Relaxed structures from a DFT study of the etch step (*Si)3Si(CH3) + H2O(g) + H2O(g) → (*Si)2Si(CH3)(OH) + *SiH + H2O(g) (H2O breaking the Si-Si back bond, with a second H2O as the proton's relay) on Si(111), with one CH3 on each top Si atom

They can include metastable forms, forms that only their symmetry keeps from distorting, and reference structures, such as a clean host or a free molecule. Many lattices were held, and may come from another functional. Learned potentials proposed many of the starting structures, and made any amorphous part.

A slab (9 C, 40 H, 2 O and 54 Si atoms), relaxed in r2SCAN+rVV10 with the first 27 atoms held:
105
Lattice="11.531 0 0 -5.7655 9.9861 0 0 0 27.5" pbc="T T F"
H 1.919 1.111 6
H 5.762 1.111 6
H 9.606 1.111 6
H -0.003 4.44 6
H 3.841 4.44 6
H 7.684 4.44 6
H -1.925 7.769 6
H 1.919 7.769 6
H 5.762 7.769 6
Si 1.922 1.11 7.495
Si 5.765 1.11 7.495
Si 9.609 1.11 7.495
Si 0 4.438 7.495
Si 3.844 4.438 7.495
Si 7.687 4.438 7.495
Si -1.922 7.767 7.495
Si 1.922 7.767 7.495
Si 5.766 7.767 7.495
Si 0 0 8.28
Si 3.844 0 8.28
Si 7.687 0 8.28
Si -1.922 3.329 8.28
Si 1.922 3.329 8.28
Si 5.766 3.329 8.28
Si -3.844 6.657 8.28
Si 0 6.657 8.28
Si 3.844 6.657 8.28
Si 3.848 0.002 10.613
Si 11.526 0.002 10.624
Si 1.908 3.321 10.626
Si 9.605 3.325 10.625
Si 7.642 6.632 10.635
Si 0.003 6.661 10.612
Si 1.92 9.984 10.616
Si 5.768 3.407 10.654
Si 3.919 6.617 10.653
Si -0.01 2.215 11.429
Si 3.854 2.229 11.364
Si 7.667 2.221 11.374
Si -1.929 5.556 11.36
Si 1.938 5.553 11.358
Si -3.84 8.866 11.362
Si 0.001 8.877 11.4
Si 3.84 8.855 11.373
Si 5.803 5.564 11.688
Si 3.811 2.113 13.696
Si 7.676 2.197 13.707
Si -1.92 5.563 13.689
Si 1.804 5.563 13.686
Si -3.822 8.884 13.694
Si 3.824 8.87 13.708
Si -0.028 2.206 13.79
Si -0.003 8.881 13.75
H 4.627 4.927 14.043
Si 1.904 1.065 14.541
Si 9.565 1.079 14.543
Si -0.058 4.45 14.537
Si 5.998 5.662 14.468
Si -1.927 7.762 14.522
Si 1.918 7.759 14.531
Si 5.766 1.112 14.551
Si 3.39 4.179 14.635
Si 7.884 4.33 14.632
Si 5.782 7.968 14.611
O 5.678 5.423 16.172
C 2.023 0.993 16.448
C 5.756 1.108 16.446
C -0.006 4.593 16.442
C -1.966 7.726 16.419
C 1.918 7.76 16.43
C 9.482 1.037 16.453
C 3.243 4.08 16.501
C 8.233 4.103 16.478
C 5.742 8.34 16.485
H 9.184 3.599 16.639
H 5.154 6.134 16.555
H 2.322 3.548 16.74
H 5.786 9.41 16.675
H 9.515 0.015 16.825
H 4.863 0.608 16.827
H 6.621 0.568 16.835
H 2.915 1.504 16.807
H 8.565 1.498 16.815
H -0.905 5.075 16.82
H 0.852 5.184 16.763
H -2.883 7.249 16.775
H -1.122 7.161 16.818
H 2.733 7.154 16.834
H 0.98 7.365 16.826
H -1.919 8.732 16.84
H 2.036 8.774 16.816
H -3.691 9.946 16.788
H 1.158 1.456 16.93
H 10.318 1.577 16.906
H 5.78 2.118 16.865
H 4.083 3.538 16.934
H 7.456 3.496 16.943
H 0.067 3.614 16.924
H 4.81 7.99 16.946
H 3.181 5.066 16.963
H 8.253 5.061 17.001
H 6.578 7.867 17.007
H 5.872 4.572 17.833
O 5.903 4.128 18.699
H 5.036 4.277 19.087

A slab (9 C, 40 H, 2 O and 54 Si atoms), relaxed in r2SCAN+rVV10 with the first 27 atoms held:
105
Lattice="11.531 0 0 -5.7655 9.9861 0 0 0 27.5" pbc="T T F"
H 1.919 1.111 6
H 5.762 1.111 6
H 9.606 1.111 6
H -0.003 4.44 6
H 3.841 4.44 6
H 7.684 4.44 6
H -1.925 7.769 6
H 1.919 7.769 6
H 5.762 7.769 6
Si 1.922 1.11 7.495
Si 5.765 1.11 7.495
Si 9.609 1.11 7.495
Si 0 4.438 7.495
Si 3.844 4.438 7.495
Si 7.687 4.438 7.495
Si -1.922 7.767 7.495
Si 1.922 7.767 7.495
Si 5.766 7.767 7.495
Si 0 0 8.28
Si 3.844 0 8.28
Si 7.687 0 8.28
Si -1.922 3.329 8.28
Si 1.922 3.329 8.28
Si 5.766 3.329 8.28
Si -3.844 6.657 8.28
Si 0 6.657 8.28
Si 3.844 6.657 8.28
Si 3.851 0.042 10.65
Si 11.513 0.008 10.629
Si 5.753 3.324 10.631
Si 9.603 3.316 10.63
Si 0.039 6.645 10.649
Si -3.781 6.694 10.567
Si 3.834 6.653 10.631
Si 1.906 9.981 10.621
Si 1.912 3.325 10.65
Si 5.834 5.588 11.244
Si 7.672 2.209 11.407
Si -1.91 5.545 11.371
Si -3.845 8.89 11.365
Si -0.008 8.872 11.422
Si 3.825 8.874 11.404
Si -0.01 2.217 11.454
Si 3.825 2.26 11.517
Si 1.949 5.514 11.514
Si 5.886 5.61 13.535
H 4.597 4.859 13.707
Si -1.987 5.537 13.697
Si -3.887 8.819 13.69
Si 3.772 8.847 13.748
Si -0.046 2.189 13.822
Si 7.628 2.182 13.753
Si -0.028 8.857 13.771
Si 3.758 2.19 13.914
Si 1.854 5.488 13.909
Si 7.653 4.405 14.499
Si -1.963 7.743 14.517
Si 5.71 7.751 14.485
Si 1.846 0.978 14.58
Si 5.717 1.08 14.599
Si 9.545 1.075 14.561
Si -0.143 4.435 14.584
Si 1.875 7.734 14.606
Si 3.296 4.123 15.241
H 5.203 5.337 15.681
O 4.523 4.836 16.146
C 7.61 4.396 16.401
C 5.634 7.692 16.385
C -1.943 7.784 16.415
C 1.781 0.606 16.455
C 5.738 1.072 16.498
C 9.517 1.1 16.465
C -0.444 4.63 16.462
C 1.925 7.783 16.506
H -1.452 5.005 16.623
H -3.967 9.514 16.602
H 1.515 3.022 16.705
H 4.683 7.265 16.708
H 8.499 0.995 16.845
H 9.912 2.047 16.842
C 2.421 3.601 16.821
H 8.339 3.677 16.781
H 6.626 4.102 16.768
H 7.853 5.373 16.827
H 6.441 7.098 16.825
H -1.126 7.178 16.807
H -2.874 7.406 16.845
H 5.701 8.7 16.794
H -1.803 8.806 16.771
H 6.434 0.331 16.897
H 10.119 0.294 16.89
H 4.745 0.829 16.883
H 0.871 0.994 16.921
H 6.01 2.054 16.893
H 0.254 5.349 16.893
H 2.511 6.951 16.909
H 0.92 7.715 16.929
H 2.378 8.708 16.871
H 2.628 1.026 16.995
H -0.339 3.703 17.025
H 3.139 3.023 17.409
H 2.199 4.499 17.402
H 4.378 5.298 17.941
O 4.157 5.567 18.849
H 4.839 6.2 19.092

A slab (9 C, 40 H, 2 O and 54 Si atoms), relaxed in r2SCAN+rVV10 with the first 27 atoms held:
105
Lattice="11.531 0 0 -5.7655 9.9861 0 0 0 27.5" pbc="T T F"
H 1.919 1.111 6
H 5.762 1.111 6
H 9.606 1.111 6
H -0.003 4.44 6
H 3.841 4.44 6
H 7.684 4.44 6
H -1.925 7.769 6
H 1.919 7.769 6
H 5.762 7.769 6
Si 1.922 1.11 7.495
Si 5.765 1.11 7.495
Si 9.609 1.11 7.495
Si 0 4.438 7.495
Si 3.844 4.438 7.495
Si 7.687 4.438 7.495
Si -1.922 7.767 7.495
Si 1.922 7.767 7.495
Si 5.766 7.767 7.495
Si 0 0 8.28
Si 3.844 0 8.28
Si 7.687 0 8.28
Si -1.922 3.329 8.28
Si 1.922 3.329 8.28
Si 5.766 3.329 8.28
Si -3.844 6.657 8.28
Si 0 6.657 8.28
Si 3.844 6.657 8.28
Si -0.001 0.002 10.626
Si 3.844 0.002 10.627
Si 7.686 0.003 10.627
Si 1.921 3.33 10.628
Si 5.765 3.328 10.627
Si 9.607 3.33 10.628
Si -3.844 6.658 10.627
Si -0.001 6.66 10.628
Si 3.843 6.658 10.627
Si -0.001 2.221 11.411
Si 3.843 2.22 11.414
Si 7.686 2.22 11.415
Si -1.922 5.549 11.41
Si 1.921 5.549 11.41
Si 5.765 5.547 11.409
Si -3.843 8.878 11.407
Si 0 8.879 11.413
Si 3.843 8.878 11.409
Si -0.003 2.222 13.76
Si 3.845 2.221 13.763
Si 7.683 2.224 13.765
Si -1.925 5.549 13.758
Si 1.921 5.549 13.757
Si 5.764 5.545 13.756
Si -3.84 8.883 13.754
Si 0 8.885 13.761
Si 3.835 8.885 13.757
Si 1.92 1.114 14.548
Si -0.001 4.442 14.547
Si -1.921 7.769 14.545
Si 1.919 7.768 14.548
Si 5.763 7.772 14.52
Si 5.765 1.114 14.564
Si 9.606 1.115 14.554
Si 3.841 4.441 14.551
Si 7.688 4.442 14.556
C 5.783 7.745 16.432
C 1.917 1.105 16.455
C 5.755 1.104 16.466
C 9.608 1.11 16.46
C 0 4.441 16.453
C 3.835 4.446 16.453
C 7.693 4.443 16.458
C -1.919 7.768 16.452
C 1.924 7.771 16.454
H 2.511 0.273 16.842
H 10.197 0.276 16.85
H 0.9 1.005 16.844
H 4.739 0.962 16.843
H 0.604 3.617 16.843
H -1.014 4.33 16.845
H 2.823 4.291 16.839
H 0.413 5.374 16.845
H 4.194 5.403 16.841
H 8.097 5.382 16.848
H -1.315 6.944 16.84
H 2.519 6.942 16.847
H 6.42 6.916 16.757
H 4.77 7.598 16.821
H -2.933 7.655 16.844
H 0.91 7.668 16.849
H -1.508 8.702 16.844
H 2.341 8.703 16.844
H 6.181 8.676 16.843
H 6.371 0.288 16.854
H 8.592 1.019 16.854
H 2.341 2.031 16.851
H 6.131 2.039 16.89
H 10.036 2.036 16.854
H 8.308 3.629 16.851
H 4.48 3.666 16.866
H 6.688 4.306 16.866
H 5.733 6.732 18.616
O 5.85 3.409 19.122
H 5.776 4.373 19.238
O 5.763 6.234 19.443
H 5.102 3.05 19.607
H 6.572 6.526 19.876

A slab (9 C, 40 H, 2 O and 54 Si atoms), relaxed in r2SCAN+rVV10 with the first 27 atoms held:
105
Lattice="11.531 0 0 -5.7655 9.9861 0 0 0 27.5" pbc="T T F"
H 1.919 1.111 6
H 5.762 1.111 6
H 9.606 1.111 6
H -0.003 4.44 6
H 3.841 4.44 6
H 7.684 4.44 6
H -1.925 7.769 6
H 1.919 7.769 6
H 5.762 7.769 6
Si 1.922 1.11 7.495
Si 5.765 1.11 7.495
Si 9.609 1.11 7.495
Si 0 4.438 7.495
Si 3.844 4.438 7.495
Si 7.687 4.438 7.495
Si -1.922 7.767 7.495
Si 1.922 7.767 7.495
Si 5.766 7.767 7.495
Si 0 0 8.28
Si 3.844 0 8.28
Si 7.687 0 8.28
Si -1.922 3.329 8.28
Si 1.922 3.329 8.28
Si 5.766 3.329 8.28
Si -3.844 6.657 8.28
Si 0 6.657 8.28
Si 3.844 6.657 8.28
Si 0 0.001 10.626
Si 3.845 0 10.627
Si 7.686 0 10.627
Si -1.922 3.329 10.628
Si 1.921 3.329 10.628
Si 5.765 3.327 10.627
Si -3.843 6.657 10.627
Si 0 6.657 10.629
Si 3.842 6.656 10.628
Si 0 2.219 11.412
Si 3.843 2.218 11.411
Si 7.687 2.219 11.412
Si -1.922 5.547 11.413
Si 1.922 5.547 11.415
Si 5.766 5.546 11.407
Si -3.843 8.877 11.409
Si 0 8.876 11.414
Si 3.843 8.877 11.408
Si 0.001 2.223 13.76
Si 3.846 2.219 13.759
Si 7.688 2.219 13.76
Si -1.918 5.547 13.761
Si 1.918 5.548 13.765
Si 5.766 5.547 13.754
Si -3.835 8.882 13.757
Si 0.004 8.876 13.763
Si 3.837 8.878 13.754
Si 9.612 1.109 14.547
Si 3.843 4.438 14.545
Si 7.69 4.439 14.548
Si 5.769 7.773 14.523
Si 1.923 1.114 14.551
Si 5.767 1.108 14.551
Si 0.001 4.437 14.563
Si -1.918 7.766 14.551
Si 1.923 7.765 14.56
C 5.745 7.748 16.433
C 1.924 1.113 16.456
C 5.766 1.108 16.458
C 9.61 1.101 16.453
C -0.014 4.435 16.464
C 3.853 4.438 16.452
C 7.685 4.435 16.456
C -1.927 7.766 16.457
C 1.925 7.768 16.463
H 1.32 0.29 16.848
H 5.17 0.28 16.849
H 9.007 0.276 16.839
H 2.939 0.998 16.846
H 6.781 1.005 16.85
H 10.625 0.993 16.845
H 5.346 2.038 16.848
H 9.199 2.034 16.848
H -0.614 3.604 16.845
H 7.08 3.61 16.843
H 4.88 4.329 16.818
H 3.433 5.366 16.848
H 7.276 5.37 16.847
H -2.535 6.944 16.844
H 5.102 6.925 16.76
H 6.748 7.595 16.842
H -2.336 8.701 16.847
H 5.346 8.683 16.835
H 1.517 2.048 16.851
H 3.259 3.616 16.857
H 0.99 4.345 16.886
H 8.698 4.323 16.85
H -0.437 5.363 16.856
H 1.353 6.935 16.878
H -0.916 7.647 16.855
H 2.944 7.682 16.852
H 1.499 8.696 16.854
H 4.895 5.439 18.9
H 4.928 6.959 18.864
O 1.832 5.564 19.116
H 2.731 5.89 19.293
O 4.59 6.217 19.38
H 1.398 5.566 19.974

A slab (9 C, 40 H, 2 O and 54 Si atoms), relaxed in r2SCAN+rVV10 with the first 27 atoms held:
105
Lattice="11.531 0 0 -5.7655 9.9861 0 0 0 27.5" pbc="T T F"
H 1.919 1.111 6
H 5.762 1.111 6
H 9.606 1.111 6
H -0.003 4.44 6
H 3.841 4.44 6
H 7.684 4.44 6
H -1.925 7.769 6
H 1.919 7.769 6
H 5.762 7.769 6
Si 1.922 1.11 7.495
Si 5.765 1.11 7.495
Si 9.609 1.11 7.495
Si 0 4.438 7.495
Si 3.844 4.438 7.495
Si 7.687 4.438 7.495
Si -1.922 7.767 7.495
Si 1.922 7.767 7.495
Si 5.766 7.767 7.495
Si 0 0 8.28
Si 3.844 0 8.28
Si 7.687 0 8.28
Si -1.922 3.329 8.28
Si 1.922 3.329 8.28
Si 5.766 3.329 8.28
Si -3.844 6.657 8.28
Si 0 6.657 8.28
Si 3.844 6.657 8.28
Si 0 0.002 10.626
Si 3.845 0.002 10.627
Si 7.687 0.002 10.627
Si -1.923 3.329 10.628
Si 1.923 3.329 10.628
Si 5.766 3.328 10.627
Si -3.844 6.658 10.627
Si 0 6.659 10.628
Si 3.844 6.658 10.627
Si 0 2.22 11.412
Si 3.844 2.22 11.414
Si 7.688 2.22 11.415
Si -1.921 5.548 11.41
Si 1.923 5.548 11.411
Si 5.766 5.546 11.408
Si -3.842 8.879 11.407
Si 0.001 8.878 11.412
Si 3.844 8.878 11.409
Si -0.001 2.221 13.76
Si 3.848 2.221 13.764
Si 7.685 2.222 13.764
Si -1.921 5.548 13.757
Si 1.926 5.548 13.759
Si 5.767 5.545 13.755
Si -3.838 8.883 13.754
Si 0.002 8.884 13.76
Si 3.837 8.884 13.757
Si 1.923 1.114 14.549
Si 0.003 4.441 14.547
Si -1.918 7.768 14.544
Si 1.921 7.767 14.547
Si 5.765 7.772 14.52
Si 5.767 1.113 14.563
Si 9.608 1.115 14.554
Si 3.846 4.439 14.555
Si 7.691 4.441 14.552
C 5.791 7.743 16.432
C 1.923 1.105 16.456
C 5.761 1.101 16.465
C 9.612 1.112 16.46
C 0.007 4.441 16.453
C 3.845 4.445 16.458
C 7.697 4.445 16.456
C -1.915 7.767 16.452
C 1.929 7.77 16.454
H 2.526 0.279 16.842
H 6.38 0.286 16.85
H 10.205 0.279 16.849
H 0.908 0.997 16.847
H 4.746 0.957 16.846
H 0.616 3.621 16.842
H -1.006 4.325 16.847
H 2.834 4.303 16.848
H 0.416 5.377 16.843
H 4.216 5.4 16.841
H 8.102 5.385 16.841
H -1.315 6.939 16.839
H 2.529 6.944 16.844
H 6.427 6.911 16.75
H 4.782 7.596 16.831
H -2.931 7.658 16.843
H -1.5 8.698 16.845
H 2.344 8.704 16.842
H 6.196 8.672 16.842
H 8.598 1.019 16.857
H 2.34 2.035 16.852
H 6.136 2.035 16.891
H 10.04 2.039 16.851
H 8.309 3.631 16.852
H 4.482 3.66 16.873
H 6.691 4.313 16.861
H 0.916 7.664 16.85
H 5.896 6.695 18.67
O 5.911 3.361 19.115
H 5.929 4.324 19.255
O 6.127 6.179 19.453
H 7.063 6.357 19.592
H 5.274 3.034 19.756

A slab (9 C, 40 H, 2 O and 54 Si atoms), relaxed in r2SCAN+rVV10 with the first 27 atoms held:
105
Lattice="11.531 0 0 -5.7655 9.9861 0 0 0 27.5" pbc="T T F"
H 1.919 1.111 6
H 5.762 1.111 6
H 9.606 1.111 6
H -0.003 4.44 6
H 3.841 4.44 6
H 7.684 4.44 6
H -1.925 7.769 6
H 1.919 7.769 6
H 5.762 7.769 6
Si 1.922 1.11 7.495
Si 5.765 1.11 7.495
Si 9.609 1.11 7.495
Si 0 4.438 7.495
Si 3.844 4.438 7.495
Si 7.687 4.438 7.495
Si -1.922 7.767 7.495
Si 1.922 7.767 7.495
Si 5.766 7.767 7.495
Si 0 0 8.28
Si 3.844 0 8.28
Si 7.687 0 8.28
Si -1.922 3.329 8.28
Si 1.922 3.329 8.28
Si 5.766 3.329 8.28
Si -3.844 6.657 8.28
Si 0 6.657 8.28
Si 3.844 6.657 8.28
Si 0 0.003 10.627
Si 3.843 0.003 10.627
Si 7.687 0.002 10.627
Si -1.921 3.331 10.627
Si 1.921 3.332 10.627
Si 5.765 3.331 10.628
Si -3.843 6.66 10.627
Si 0 6.658 10.628
Si 3.843 6.659 10.628
Si 0.001 2.222 11.414
Si 3.843 2.222 11.41
Si 7.688 2.222 11.409
Si -1.922 5.549 11.413
Si 1.923 5.55 11.414
Si 5.767 5.551 11.41
Si -3.844 8.879 11.41
Si 0 8.878 11.408
Si 3.845 8.879 11.411
Si 0.005 2.225 13.763
Si 3.841 2.228 13.758
Si 7.695 2.225 13.757
Si -1.917 5.549 13.761
Si 1.922 5.55 13.763
Si 5.765 5.552 13.757
Si -3.842 8.882 13.758
Si 0.003 8.873 13.756
Si 3.845 8.879 13.76
Si 5.768 1.112 14.523
Si 9.615 1.113 14.548
Si 7.689 4.445 14.547
Si -1.922 7.77 14.547
Si 5.769 7.771 14.548
Si 1.926 1.112 14.554
Si 0.004 4.442 14.562
Si 3.846 4.446 14.554
Si 1.926 7.77 14.553
C 5.752 1.122 16.436
C 1.921 1.111 16.457
C 9.615 1.121 16.455
C 7.683 4.443 16.455
C 0.003 4.458 16.464
C 3.86 4.454 16.455
C -1.924 7.773 16.453
C 1.923 7.783 16.458
C 5.768 7.776 16.454
H 6.369 0.32 16.849
H 0.905 0.981 16.84
H 4.723 0.988 16.786
H 8.6 1.023 16.848
H 6.136 2.081 16.799
H 10.04 2.051 16.84
H 4.478 3.639 16.842
H 8.279 3.614 16.847
H 6.664 4.344 16.84
H 0.381 5.41 16.846
H 4.272 5.393 16.837
H 8.102 5.373 16.849
H -1.323 6.951 16.849
H 6.371 6.955 16.848
H -2.94 7.667 16.842
H 0.906 7.687 16.849
H 4.754 7.666 16.846
H -1.513 8.707 16.845
H 2.345 8.715 16.842
H 6.18 8.712 16.842
H 2.531 0.293 16.852
H 10.208 0.292 16.85
H 2.301 2.051 16.865
H 0.637 3.673 16.882
H -1.01 4.321 16.853
H 2.861 4.331 16.88
H 2.512 6.955 16.861
H 5.049 1.821 18.624
O 2.112 3.443 19.109
H 2.958 2.976 19.227
O 4.641 2.176 19.424
H 1.474 2.92 19.602
H 5.282 2.804 19.771

A slab (9 C, 38 H, 1 O and 54 Si atoms), relaxed in r2SCAN+rVV10 with the first 27 atoms held:
102
Lattice="11.531 0 0 -5.7655 9.9861 0 0 0 27.5" pbc="T T F"
H 1.919 1.111 6
H 5.762 1.111 6
H 9.606 1.111 6
H -0.003 4.44 6
H 3.841 4.44 6
H 7.684 4.44 6
H -1.925 7.769 6
H 1.919 7.769 6
H 5.762 7.769 6
Si 1.922 1.11 7.495
Si 5.765 1.11 7.495
Si 9.609 1.11 7.495
Si 0 4.438 7.495
Si 3.844 4.438 7.495
Si 7.687 4.438 7.495
Si -1.922 7.767 7.495
Si 1.922 7.767 7.495
Si 5.766 7.767 7.495
Si 0 0 8.28
Si 3.844 0 8.28
Si 7.687 0 8.28
Si -1.922 3.329 8.28
Si 1.922 3.329 8.28
Si 5.766 3.329 8.28
Si -3.844 6.657 8.28
Si 0 6.657 8.28
Si 3.844 6.657 8.28
Si 3.838 0.029 10.637
Si 7.697 0.005 10.63
Si 1.927 3.332 10.632
Si 5.775 3.322 10.645
Si 9.607 3.316 10.629
Si 3.85 6.65 10.633
Si 7.664 6.646 10.64
Si -0.037 6.681 10.584
Si -5.757 9.981 10.62
Si 1.874 5.58 11.324
Si 0.008 2.211 11.401
Si -1.923 5.543 11.377
Si -3.838 8.873 11.407
Si -0.002 8.884 11.376
Si 3.856 8.871 11.4
Si 3.853 2.247 11.475
Si 7.693 2.214 11.457
Si 5.753 5.521 11.483
Si 1.825 5.613 13.64
Si 0.038 2.187 13.744
Si -1.858 5.538 13.706
Si 0.034 8.844 13.706
Si 3.892 8.858 13.743
Si 3.901 2.17 13.849
Si 7.715 2.21 13.825
Si -3.818 8.858 13.751
H 3.119 4.887 13.869
Si 5.855 5.516 13.86
Si 0.029 4.402 14.517
Si -1.884 7.746 14.514
Si 1.958 7.779 14.514
Si 5.815 1.01 14.592
Si 1.949 1.081 14.566
Si 9.65 1.082 14.551
Si 7.826 4.447 14.604
Si 5.805 7.754 14.573
Si 4.439 4.099 15.121
O 5.624 3.455 16.146
H 2.424 5.259 16.238
C 0.04 4.35 16.416
C -1.944 7.751 16.414
C 1.963 7.859 16.412
C 5.759 0.718 16.484
C 9.66 1.043 16.456
C 1.902 1.09 16.473
C 8.1 4.582 16.49
C 3.355 4.777 16.51
C 5.823 7.807 16.478
H -2.543 5.168 16.717
H 2.085 8.896 16.727
H 0.123 9.652 16.725
H 10.26 0.212 16.832
H 8.645 0.92 16.842
H 0.877 1.033 16.847
H 0.833 3.691 16.772
H -0.908 3.958 16.784
H -1.168 7.115 16.847
H 2.787 7.287 16.835
H -2.911 7.383 16.763
H 1.034 7.48 16.845
H 6.257 8.74 16.844
H -1.806 8.76 16.805
H 2.462 0.25 16.889
H 4.789 1.033 16.88
H 2.344 2.012 16.86
H 10.064 1.968 16.872
H 8.211 3.587 16.926
H 0.194 5.335 16.862
H 6.418 6.983 16.88
H 4.813 7.722 16.887
H 6.532 1.293 16.996
H 5.329 3.251 17.037
H 7.24 5.047 16.972
H 3.972 5.493 17.064
H 3.121 3.962 17.204

A slab (9 C, 38 H, 1 O and 54 Si atoms), relaxed in r2SCAN+rVV10 with the first 27 atoms held:
102
Lattice="11.531 0 0 -5.7655 9.9861 0 0 0 27.5" pbc="T T F"
H 1.919 1.111 6
H 5.762 1.111 6
H 9.606 1.111 6
H -0.003 4.44 6
H 3.841 4.44 6
H 7.684 4.44 6
H -1.925 7.769 6
H 1.919 7.769 6
H 5.762 7.769 6
Si 1.922 1.11 7.495
Si 5.765 1.11 7.495
Si 9.609 1.11 7.495
Si 0 4.438 7.495
Si 3.844 4.438 7.495
Si 7.687 4.438 7.495
Si -1.922 7.767 7.495
Si 1.922 7.767 7.495
Si 5.766 7.767 7.495
Si 0 0 8.28
Si 3.844 0 8.28
Si 7.687 0 8.28
Si -1.922 3.329 8.28
Si 1.922 3.329 8.28
Si 5.766 3.329 8.28
Si -3.844 6.657 8.28
Si 0 6.657 8.28
Si 3.844 6.657 8.28
Si 3.849 0.041 10.648
Si 11.514 0.004 10.628
Si 1.913 3.323 10.647
Si 5.758 3.341 10.631
Si 9.601 3.316 10.63
Si 0.035 6.644 10.645
Si 3.849 6.647 10.632
Si -3.784 6.695 10.571
Si 1.906 9.979 10.623
Si 5.846 5.595 11.291
Si -0.01 2.215 11.445
Si 7.668 2.209 11.404
Si -1.911 5.544 11.373
Si -3.845 8.89 11.373
Si -0.011 8.871 11.419
Si 3.826 8.869 11.402
Si 3.832 2.261 11.501
Si 1.949 5.518 11.493
H 4.549 4.824 13.613
Si 5.841 5.591 13.597
Si 7.627 2.182 13.749
Si -2.003 5.529 13.701
Si -3.906 8.815 13.702
Si 3.778 8.842 13.746
Si -0.051 2.187 13.809
Si -0.044 8.852 13.769
Si 3.757 2.182 13.892
Si 1.836 5.49 13.878
Si 9.542 1.071 14.549
Si 7.634 4.4 14.506
Si -1.98 7.737 14.519
Si 5.698 7.734 14.509
Si 1.842 0.986 14.574
Si 5.715 1.076 14.587
Si -0.146 4.429 14.572
Si 1.869 7.735 14.583
Si 3.356 4.167 15.141
O 4.668 4.958 15.857
C 7.636 4.367 16.406
C 5.646 7.69 16.408
C -1.971 7.765 16.42
C 1.802 0.675 16.464
C 5.738 1.06 16.491
C 9.533 1.084 16.454
C -0.399 4.581 16.463
C 1.913 7.766 16.489
H -3.935 9.588 16.646
H -1.417 4.911 16.665
H 4.657 7.358 16.725
H 8.523 0.94 16.845
H 9.899 2.04 16.835
H 1.656 3.113 16.753
H 8.361 3.64 16.776
C 2.567 3.694 16.801
H 6.647 4.074 16.758
H 4.586 5.006 16.815
H 7.878 5.341 16.838
H 6.384 6.994 16.813
H -1.192 7.112 16.816
H -2.927 7.435 16.833
H 5.824 8.675 16.841
H -1.779 8.775 16.787
H 6.446 0.327 16.882
H 10.169 0.293 16.859
H 4.749 0.801 16.878
H 0.895 1.07 16.928
H 6.006 2.043 16.887
H 0.283 5.321 16.887
H 2.514 6.933 16.864
H 0.909 7.674 16.911
H 2.356 8.691 16.867
H 2.655 1.116 16.977
H -0.24 3.645 17.001
H 3.305 3.116 17.37
H 2.35 4.605 17.369

A slab (9 C, 38 H, 1 O and 54 Si atoms), relaxed in r2SCAN+rVV10 with the first 27 atoms held:
102
Lattice="11.531 0 0 -5.7655 9.9861 0 0 0 27.5" pbc="T T F"
H 1.919 1.111 6
H 5.762 1.111 6
H 9.606 1.111 6
H -0.003 4.44 6
H 3.841 4.44 6
H 7.684 4.44 6
H -1.925 7.769 6
H 1.919 7.769 6
H 5.762 7.769 6
Si 1.922 1.11 7.495
Si 5.765 1.11 7.495
Si 9.609 1.11 7.495
Si 0 4.438 7.495
Si 3.844 4.438 7.495
Si 7.687 4.438 7.495
Si -1.922 7.767 7.495
Si 1.922 7.767 7.495
Si 5.766 7.767 7.495
Si 0 0 8.28
Si 3.844 0 8.28
Si 7.687 0 8.28
Si -1.922 3.329 8.28
Si 1.922 3.329 8.28
Si 5.766 3.329 8.28
Si -3.844 6.657 8.28
Si 0 6.657 8.28
Si 3.844 6.657 8.28
Si 3.836 0.035 10.64
Si 7.699 0.002 10.63
Si 1.928 3.333 10.633
Si 5.771 3.326 10.645
Si 9.609 3.314 10.629
Si 3.849 6.649 10.633
Si 7.657 6.646 10.643
Si -0.039 6.679 10.58
Si -5.755 9.982 10.62
Si 1.871 5.581 11.321
Si 0.011 2.211 11.403
Si 7.689 2.214 11.448
Si -1.926 5.543 11.369
Si -3.837 8.874 11.409
Si -0.004 8.881 11.366
Si 3.86 8.87 11.402
Si 3.854 2.253 11.487
Si 5.747 5.521 11.494
Si 1.838 5.604 13.637
Si 0.047 2.184 13.746
Si -1.841 5.537 13.696
Si 0.041 8.813 13.691
Si 3.9 8.855 13.745
Si 7.719 2.199 13.815
H 3.129 4.871 13.844
Si -3.817 8.86 13.753
Si 3.91 2.181 13.866
Si 5.835 5.505 13.877
Si 0.039 4.399 14.518
Si -1.888 7.741 14.514
Si 1.97 7.77 14.514
Si 5.811 0.975 14.564
Si 1.96 1.082 14.578
Si 9.659 1.08 14.554
Si 7.833 4.456 14.568
Si 5.812 7.748 14.581
Si 4.437 4.093 15.192
H 6.239 3.018 16.099
H 2.391 5.309 16.19
O 5.451 3.487 16.385
C 0.031 4.356 16.415
C -1.951 7.743 16.413
C 1.965 7.874 16.409
C 5.759 0.698 16.462
C 9.679 1.042 16.459
C 1.916 1.099 16.483
C 8.085 4.555 16.466
C 3.305 4.822 16.504
C 5.837 7.802 16.485
H -2.6 5.203 16.691
H 2.053 8.918 16.709
H 0.069 9.621 16.677
H 10.277 0.205 16.826
H 0.814 3.69 16.782
H -0.926 3.981 16.777
H 2.805 7.333 16.84
H -2.917 7.369 16.757
H 1.047 7.472 16.847
H -1.826 8.752 16.806
H 2.466 0.253 16.9
H 8.669 0.925 16.858
H 0.893 1.059 16.863
H 4.823 1.077 16.875
H 2.38 2.013 16.863
H 10.097 1.962 16.872
H 8.298 3.572 16.897
H 0.196 5.342 16.858
H 6.412 6.963 16.884
H -1.172 7.114 16.851
H 4.829 7.739 16.898
H 6.294 8.724 16.851
H 6.564 1.198 17.006
H 7.201 4.939 16.972
H 3.921 5.535 17.061
H 3.063 4.021 17.207
